Relaxed structures: amorphous Al46Ta29Si18Hf7 oxide

A learned potential made each cell by melting and quenching, and DFT then relaxed it at 0 K.

A cell of the glass, with its volume free (Al16Hf2O65Si6Ta10), relaxed in r2SCAN+rVV10:
99
Lattice="10.7092 0 0 0 10.7092 0 0 0 10.7092" pbc="T T T"
O 10.469 3.072 0.045
O 1.473 5.559 0.16
Si 6.572 8.022 0.211
Si 10.339 8.98 0.295
O 4.204 4.764 0.391
O 4.629 0.867 0.479
O 3.229 7.265 0.578
Al 0.062 4.618 0.854
O 7.032 9.329 0.999
O 1.818 1.655 1.176
O 6.23 6.746 1.157
O 10.243 7.723 1.289
Al 2.848 5.63 1.406
O 0.26 10.096 1.371
Al 1.931 10.673 1.369
Ta 5.988 4.92 1.732
O 5.676 2.992 1.83
O 1.6 4.055 1.909
Ta 4.69 1.419 2.254
O 9.986 5.365 2.256
O 3.255 10.447 2.539
Al 7.138 9.873 2.642
O 4.443 5.419 2.755
O 8.704 10.652 2.899
O 7.418 4.767 2.967
O 2.183 6.346 3.042
Hf 0.282 7.007 2.993
O 5.955 0.402 3.085
Ta 1.51 2.756 3.284
O 10.092 2.967 3.293
O 3.377 2.288 3.369
O 1.362 8.935 3.396
Ta 10.346 10.162 3.519
O 0.848 0.885 3.608
O 6.88 8.471 3.611
Ta 9.139 4.416 3.84
O 3.918 8.204 3.822
Si 2.906 9.406 3.765
O 9.697 8.252 3.896
Al 3.804 6.491 4.049
O 1.557 3.873 4.748
O 10.343 5.781 4.687
O 5.515 6.63 5.078
Si 6.466 7.985 5.051
O 2.92 10.207 5.177
O 9.92 10.061 5.48
O 8.569 4.031 5.581
O 3.227 5.898 5.723
Al 9.587 8.25 5.68
O 0.782 7.706 5.869
O 7.864 7.698 5.929
O 5.752 9.198 5.903
O 7.702 0.77 5.98
Hf 1.214 5.504 6.038
O 10.523 1.892 6.233
O 4.853 1.038 6.466
Al 9.377 0.671 6.551
Ta 3.067 0.366 6.844
O 6.158 4.42 6.844
O 2.374 2.08 6.862
Ta 4.949 5.792 6.919
Ta 6.36 10.68 6.916
Al 7.913 4.376 7.139
Si 0.846 2.514 7.262
O 0.699 4.096 7.307
O 1.406 10.179 7.437
O 9.649 8.286 7.539
O 5.92 7.091 7.705
Ta 0.89 8.372 7.678
Al 7.747 7.674 7.873
O 8.259 5.886 7.976
O 0.954 6.381 7.991
O 7.363 9.436 8.113
O 9.141 0.764 8.278
O 2.813 8.064 8.27
O 3.981 5.06 8.438
O 8.294 3.355 8.568
O 3.845 10.687 8.566
O 6.385 0.781 8.8
O 0.584 1.965 8.808
Al 9.525 2.186 9.39
Al 7.999 10.685 9.417
Al 4.797 1.136 9.499
O 5.309 2.925 9.467
O 2.855 2.952 9.664
Si 4.047 4.014 9.669
Al 0.531 6.375 9.681
Al 7.069 2.917 9.844
Al 8.174 5.674 9.752
O 7.63 7.377 9.828
O 0.532 8.201 9.77
Ta 3.45 8.522 9.985
O 5.321 8.586 10.028
O 9.81 5.549 10.25
O 9.168 9.695 10.256
O 8.114 1.612 10.423
Al 1.385 2.43 10.391
O 2.463 9.93 10.628
O 7.107 4.532 10.659

A cell of the glass, with its volume free (Al16Hf3O67Si6Ta10), relaxed in r2SCAN+rVV10:
102
Lattice="11.0069 0 0 0 11.0069 0 0 0 11.0069" pbc="T T T"
O 0.766 6.009 0.004
O 6.215 1.475 0.064
Si 4.929 5.79 0.164
O 10.4 9.245 0.195
O 5.381 4.209 0.315
Ta 2.686 1.69 0.386
Si 10.242 5.877 0.433
Al 7.86 1.237 0.568
O 9.854 4.285 0.812
O 7.947 10.475 0.937
Si 6.595 9.43 0.975
Ta 10.599 2.261 1.167
O 1.661 9.342 1.3
Al 9.643 10.014 1.547
O 1.436 2.63 1.579
O 4.859 6.442 1.625
O 7.122 8.106 1.659
O 10.451 0.546 1.791
O 5.506 10.29 1.798
O 8.38 2.28 1.894
O 9.938 6.378 2.001
O 3.603 1.249 2.128
O 7.418 5.261 2.202
Al 6.389 6.682 2.416
Ta 9.055 4.663 2.764
O 10.501 3.217 3.039
Ta 2.013 8.734 2.974
O 9.418 9.084 3.004
Ta 4.725 0.258 3.219
O 3.898 9.027 3.386
O 6.1 1.437 3.482
Al 7.808 1.845 3.499
O 0.806 7.449 3.556
Al 10.03 7.422 3.554
O 2.468 3.728 3.849
O 1.287 10.119 3.853
O 8.694 0.465 4.021
O 7.997 3.486 4.15
O 6.14 7.025 4.089
Al 0.849 3.066 4.236
O 9.403 5.792 4.263
O 6.41 9.759 4.331
Al 5.222 8.403 4.44
O 5.442 4.068 4.667
Ta 8.268 9.792 4.673
O 3.679 0.254 4.913
O 0.977 1.552 4.975
Al 1.844 0.145 5.12
Ta 3.623 4.387 5.103
O 9.128 8.07 5.095
Si 6.905 3.858 5.335
O 3.311 6.196 5.347
O 0.471 4.101 5.611
O 4.439 8.631 5.99
O 6.972 2.465 6.143
O 7.401 5.049 6.226
Hf 8.714 6.49 6.341
O 2.086 10.11 6.537
O 8.312 10.331 6.481
O 5.686 0.329 6.631
O 3.374 3.508 6.677
Al 3.612 7.228 6.724
Ta 4.037 10.451 6.92
O 10.58 9.382 7.068
Si 6.344 1.608 7.345
O 10.252 5.856 7.345
Ta 0.256 4.21 7.435
O 7.553 7.479 7.553
O 2.197 7.674 7.614
Si 9.369 10.199 7.743
Al 1.123 9.081 7.78
O 4.734 6.63 7.878
O 3.429 0.823 7.962
O 1.349 2.391 8.069
Al 3.157 2.554 8.167
O 5.253 2.568 8.185
O 9.841 3.286 8.184
O 9.955 0.673 8.268
O 7.427 1.18 8.432
O 1.702 4.981 8.356
O 4.599 9.403 8.453
Hf 6.048 7.713 8.762
Al 0.617 0.992 8.858
Al 8.809 2.152 8.956
O 8.758 9.368 9.001
O 1.24 10.367 9.115
O 0.428 8.057 9.3
Hf 2.013 6.571 9.514
O 7.566 3.453 9.62
Al 9.754 8.231 9.873
O 3.487 2.723 10.03
Ta 5.881 2.972 10.035
Al 4.085 9.612 10.162
O 6.097 6.471 10.259
O 2.799 8.435 10.265
O 3.534 5.757 10.411
O 9.254 6.68 10.46
O 0.872 1.51 10.588
O 9.279 1.709 10.636
O 5.813 9.201 10.559
Al 1.166 9.261 10.575
O 3.347 0.056 10.794

A cell of the glass, with its volume free (Al16Hf2O67Si7Ta10), relaxed in r2SCAN+rVV10:
102
Lattice="10.6816 0 0 0 10.6816 0 0 0 10.6816" pbc="T T T"
O 10.086 3.202 0.087
O 6.63 1.705 0.19
Al 0.411 7.222 0.281
O 9.528 6.106 0.382
Al 9.653 9.924 0.425
Ta 5.311 0.439 0.453
Al 3.382 8.702 0.468
O 10.654 0.653 0.64
O 4.766 7.598 0.672
Al 8.826 4.313 0.829
O 3.47 10.339 1.14
O 5.226 4.524 1.194
O 1.998 7.892 1.176
O 2.479 4.877 1.272
Ta 6.004 6.272 1.555
Ta 10.521 2.111 1.736
O 4.429 1.903 1.763
O 7.763 5.363 1.929
O 10.391 7.75 1.928
O 6.043 10.1 1.945
O 8.647 2.926 1.997
O 8.921 9.883 2.024
Al 8.882 6.758 2.16
O 1.754 2.201 2.271
Si 4.878 3.385 2.386
O 0.146 4.223 2.361
Al 2.936 0.779 2.493
O 7.401 7.746 2.512
Al 2.058 3.969 2.76
O 4.781 6.435 2.99
Ta 1.255 8.376 2.954
Ta 7.45 9.741 3.136
O 1.495 10.271 3.079
O 6.259 3.437 3.253
O 10.001 1.394 3.423
O 3.677 3.791 3.357
O 7.207 0.974 3.466
Ta 7.849 2.634 3.823
O 9.674 6.18 3.772
Si 10.388 4.672 3.884
O 3.828 0.448 4.01
O 1.905 7.009 3.958
O 1.276 4.539 4.42
O 10.667 8.717 4.415
Al 10.53 10.632 4.397
Si 4.735 6.903 4.53
O 9.325 3.749 4.572
O 4.203 8.434 4.558
O 8.799 10.208 4.733
O 6.447 9.6 5.007
O 6.198 6.56 5.071
Al 9.829 7.343 5.169
Al 1.863 5.924 5.407
Ta 4.621 10.192 5.362
O 3.655 6.024 5.454
O 7.309 2.814 5.697
O 0.783 0.497 5.751
O 8.34 7.811 5.931
O 0.253 6.378 6.089
Al 7.995 9.593 6.165
O 5.051 1.049 6.47
O 5.075 4.051 6.476
Al 6.928 6.847 6.613
Si 6.659 3.716 6.825
O 3.528 9.564 6.852
Si 1.141 1.061 7.198
O 2.602 1.823 7.198
O 7.381 5.142 7.249
O 2.149 5.424 7.26
O 5.142 7.047 7.341
Ta 4.064 5.454 7.405
O 9.482 9.924 7.546
O 7.084 10.259 7.521
O 1.405 8.048 7.746
O 0.117 2.056 7.862
Ta 4.319 2.1 7.886
Al 0.561 6.193 7.93
Si 2.526 9.201 8.042
O 6.325 2.831 8.175
O 1.408 10.42 8.245
O 7.287 7.492 8.265
O 10.118 4.804 8.43
O 9.863 7.252 8.439
Al 10.595 8.878 8.443
Si 8.294 10.628 8.532
O 3.947 3.915 8.695
O 8.51 1.508 8.84
Al 0.009 3.261 9.079
Hf 8.424 5.992 9.096
O 4.022 6.179 9.281
Hf 5.542 7.782 9.332
O 3.346 8.786 9.376
O 4.321 1.183 9.453
Al 7.378 2.565 9.572
O 1.677 3.481 9.631
O 1.324 6.211 9.767
O 8.39 9.861 9.943
O 7.855 4.179 10.015
O 5.679 9.676 10.005
Ta 2.686 4.901 10.143
O 0.086 8.824 10.237
O 6.806 6.59 10.447

A cell of the glass, with its volume free (Al16Hf3O67Si6Ta10), relaxed in r2SCAN+rVV10:
102
Lattice="11.0431 0 0 0 11.0431 0 0 0 11.0431" pbc="T T T"
O 10.066 2.606 0.113
Si 10.56 7.53 0.137
O 3.074 8.484 0.115
O 5.639 10.331 0.094
Al 10.388 0.74 0.205
Ta 3.419 3.16 0.373
O 0.544 6.331 0.379
O 8.852 10.988 0.393
O 6.797 5.97 0.514
O 9.097 7.015 0.608
O 1.341 3.878 0.652
O 4.227 4.881 1.042
O 0.091 8.786 0.957
Ta 7.216 10.376 1.08
O 2.937 10.661 1.249
Si 0.138 3.015 1.311
O 0.486 1.406 1.538
Ta 1.917 8.927 1.511
O 7.429 8.712 1.789
O 3.019 2.238 1.873
Al 6.999 7.036 2.038
Al 2.029 0.793 2.303
O 6.908 0.491 2.474
O 10.717 3.711 2.664
O 5.421 6.967 2.654
Al 4.545 5.505 2.774
O 1.063 10.293 2.817
O 8.301 6.102 2.935
O 2.427 7.855 2.866
O 5.985 4.378 3.037
O 8.236 2.607 3.532
O 9.971 8.512 3.535
Ta 7.682 4.348 3.697
O 3.149 5.582 3.852
O 2.035 1.223 4.006
O 0.383 6.219 3.971
Al 9.692 6.797 3.953
O 9.642 0.328 4.054
Al 0.161 4.44 4.163
Ta 10.874 9.928 4.25
Ta 7.597 0.81 4.287
Al 1.968 7.028 4.4
O 7.397 10.046 4.651
O 9.583 4.899 4.834
O 5.967 1.713 4.883
O 1.572 3.771 5.047
O 1.277 8.668 5.037
O 4.686 4.152 5.43
O 8.688 7.269 5.381
Al 2.999 4.826 5.505
O 7.227 4.766 5.464
Ta 1.72 1.848 5.675
O 10.799 2.234 5.746
Al 8.178 8.959 5.799
Si 5.05 2.583 5.871
O 0.813 11.015 5.951
O 3.601 1.935 6.052
O 2.436 6.444 6.115
O 8.206 1.22 6.156
O 9.699 9.862 6.154
Al 1.779 9.543 6.472
Ta 9.928 0.808 6.617
Ta 8.879 5.637 6.607
Al 5.932 4.914 6.69
O 3.342 10.182 6.827
O 4.923 6.313 7.073
O 7.078 8.743 7.062
O 5.882 3.144 7.205
O 2.837 4.229 7.344
O 10.28 6.643 7.398
O 9.252 3.978 7.467
O 7.291 5.841 7.586
O 1.618 1.702 7.762
O 1.025 8.77 7.794
O 5.177 0.784 8.143
Si 4.251 10.512 8.119
Hf 3.22 6.04 8.195
Hf 6.108 7.631 8.267
O 9.949 1.505 8.359
Si 0.231 7.52 8.362
Al 1.978 3.305 8.611
O 4.923 9.19 8.739
O 1.349 6.46 8.922
Hf 5.926 2.399 9.178
Ta 9.468 3.271 9.217
O 0.362 3.938 9.184
Al 1.753 0.745 9.301
O 3.176 10.757 9.409
O 5.583 4.303 9.55
O 7.827 2.393 9.58
O 4.574 6.718 9.607
O 7.521 7.439 9.629
O 10.373 7.947 9.628
O 2.804 4.638 9.802
O 2.441 2.215 9.989
O 8.839 4.98 9.983
O 0.458 0.086 10.151
Al 1.156 5.144 10.34
Si 8.105 6.298 10.57
Al 5.222 5.538 10.718
O 4.91 2.154 10.915
Al 3.939 9.991 10.855

A cell of the glass, with its volume free (Al16Hf2O65Si6Ta10), relaxed in r2SCAN+rVV10:
99
Lattice="10.967 0 0 0 10.967 0 0 0 10.967" pbc="T T T"
Ta 6.55 4.689 0.064
O 4.98 3.79 0.413
Al 4.983 7.595 0.417
O 3.37 1.497 0.52
Ta 1.764 6.412 0.469
Al 2.708 9.391 0.494
O 1.217 8.396 0.814
O 10.757 6.432 0.854
Al 10.452 8.224 0.943
O 9.88 3.744 1.023
O 4.522 9.343 1.031
Al 1.678 1.284 1.17
Al 9.253 5.413 1.215
O 10.788 1.245 1.341
O 7.108 10.041 1.297
Ta 5.067 2.115 1.467
O 2.36 5.216 1.732
O 7.39 4.979 1.807
O 2.008 10.576 1.805
O 6.889 2.452 1.914
O 5.081 6.87 2.012
Si 5.659 9.996 2.056
O 1.582 2.524 2.432
O 5.138 0.465 2.484
O 9.942 8.644 2.553
O 4.258 3.107 2.819
Al 2.705 3.838 2.823
O 9.16 6.159 2.933
Al 10.883 1.943 3.066
O 9.166 1.444 3.389
Al 7.711 2.409 3.394
O 5.827 9.046 3.362
Al 7.676 5.348 3.519
Al 1.5 10.232 3.478
Ta 5.079 7.36 3.83
Ta 10.262 7.499 3.968
O 10.759 3.461 4.092
O 0.489 6.031 4.137
O 3.164 7.126 4.105
O 0.538 0.571 4.175
O 0.883 8.685 4.179
O 8.19 3.854 4.285
O 6.394 6.159 4.355
O 2.379 4.245 4.507
O 2.861 10.021 4.563
Si 0.834 4.575 4.736
O 7.17 1.422 4.843
Al 8.851 0.705 4.966
O 8.929 7.541 5.301
O 8.994 10.059 5.396
Ta 2.594 8.418 5.454
Al 9.554 3.481 5.6
O 4.624 8.234 5.639
O 5.035 2.726 5.947
O 5.211 0.098 6.025
Al 0.549 0.89 5.995
O 9.901 1.721 5.974
Si 6.059 1.45 6.073
O 1.874 2.034 6.055
O 0.213 4.427 6.241
Si 8.545 8.812 6.308
O 1.04 7.6 6.517
Ta 3.323 2.83 6.798
O 7.028 8.989 6.792
O 8.675 4.073 6.935
O 3.103 9.343 7.214
Ta 5.167 9.459 7.225
O 0.843 10.804 7.309
O 6.962 1.615 7.422
O 2.703 4.438 7.448
O 9.598 8.616 7.518
Si 10.948 7.774 7.787
O 7.49 6.474 8.113
Hf 0.846 4.764 8.221
O 10.463 6.25 8.228
Al 1.794 9.8 8.347
O 3.464 1.88 8.382
O 5.006 8.01 8.414
Hf 8.57 4.971 8.609
O 5.542 10.728 8.604
O 0.854 8.448 8.951
Al 6.335 7.207 9.096
O 10.516 3.664 9.214
Ta 6.933 1.011 9.261
O 7.115 3.73 9.503
O 7.817 10.365 9.663
Al 2.836 1.194 9.84
O 1.723 5.456 9.875
O 2.561 10.385 9.888
O 8.751 1.691 10.052
O 1.206 1.795 10.344
O 5.545 6.131 10.321
O 8.414 5.632 10.633
O 6.56 8.236 10.574
O 5.84 1.421 10.651
Ta 10.277 2.397 10.764
Si 7.712 9.353 10.912
O 3.254 7.586 10.954
O 9.142 8.677 10.96

A cell of the glass, with its volume free (Al16Hf3O67Si6Ta10), relaxed in r2SCAN+rVV10:
102
Lattice="11.1295 0 0 0 11.1295 0 0 0 11.1295" pbc="T T T"
Al 1.548 6.567 0.061
O 8.818 1.048 0.235
Ta 3.769 4.433 0.159
O 0.039 10.935 0.353
O 7.278 3.673 0.53
O 10.034 8.778 0.641
Ta 5.721 10.299 0.725
O 0.859 2.459 0.936
O 3.813 2.797 0.919
O 7.567 9.75 0.862
O 1.441 8.093 1.031
O 2.575 5.579 1.052
O 5.856 0.918 1.268
O 5.227 5.297 1.289
Hf 9.634 6.822 1.285
O 7.688 6.102 1.73
O 4.472 9.665 1.881
O 10.155 5.037 2.02
Al 4.695 1.911 2.122
Ta 6.971 4.2 2.376
O 5.828 7.687 2.717
Si 1.713 8.022 2.672
Al 1.032 2.506 2.757
O 5.5 3.258 2.905
O 3.213 7.472 2.948
O 1.067 0.828 3.097
O 8.886 7.99 3.099
O 8.405 3.443 3.24
O 0.483 7.144 3.219
O 3.882 1.02 3.332
O 1.816 9.484 3.345
Si 9.838 4.258 3.413
Hf 4.633 6.016 3.45
Al 7.341 7.098 3.365
Al 4.593 8.745 3.444
O 2.261 3.48 3.635
O 10.878 3.115 3.724
O 6.576 5.509 3.846
Si 0.873 10.66 3.948
O 10.503 10.059 3.992
Si 4.76 0.474 4.545
O 9.673 5.423 4.521
O 6.159 1.291 4.594
O 4.948 10.023 4.565
Ta 9.034 9.121 4.734
O 8.115 10.795 4.748
Al 10.99 6.518 4.764
O 4.734 7.468 4.917
O 4.051 4.874 4.973
O 7.425 7.879 5.08
Ta 2.375 4.2 5.358
O 1.198 5.611 5.467
O 1.288 10.89 5.546
Si 7.389 0.902 5.563
O 10.339 7.917 5.658
O 3.987 0.89 5.946
O 8.209 2.245 6.012
Al 5.982 7.69 6.128
O 1.816 2.66 6.454
Ta 2.316 0.87 6.664
O 9.048 9.63 6.853
O 6.85 0.353 6.972
O 5.975 3.816 7.25
O 1.154 8.349 7.449
O 3.133 4.766 7.459
O 5.428 6.599 7.497
O 6.462 8.795 7.484
Ta 7.738 3.29 7.575
O 9.217 4.436 7.559
Ta 10.463 8.562 7.711
Al 7.538 10.135 7.747
Al 4.86 4.982 7.886
O 2.633 0.237 8.33
O 9.845 6.946 8.262
O 3.889 8.78 8.44
Al 1.95 5.001 8.702
Al 5.404 8.012 8.673
Al 2.342 8.171 8.696
O 0.271 4.589 8.838
O 7.846 2.236 9.082
O 7.596 4.896 9.241
Ta 9.548 5.332 9.31
O 10.506 9.44 9.404
O 8.018 10.288 9.403
O 2.208 6.592 9.503
O 0.528 1.72 9.72
O 4.884 4.893 9.746
Al 3.175 10.558 9.816
O 1.933 9.261 10.008
O 2.244 3.953 10.118
O 5.95 7.537 10.242
O 4.893 10.425 10.205
Al 0.438 3.37 10.269
O 9.792 3.709 10.506
O 8.629 6.534 10.649
Al 8.382 2.616 10.719
Hf 6.705 5.847 10.839
O 11.011 6.224 10.914
Ta 9.04 10.376 10.945
Al 0.484 9.279 11.022
O 2.536 0.481 11.087
Si 1.048 1.067 11.114
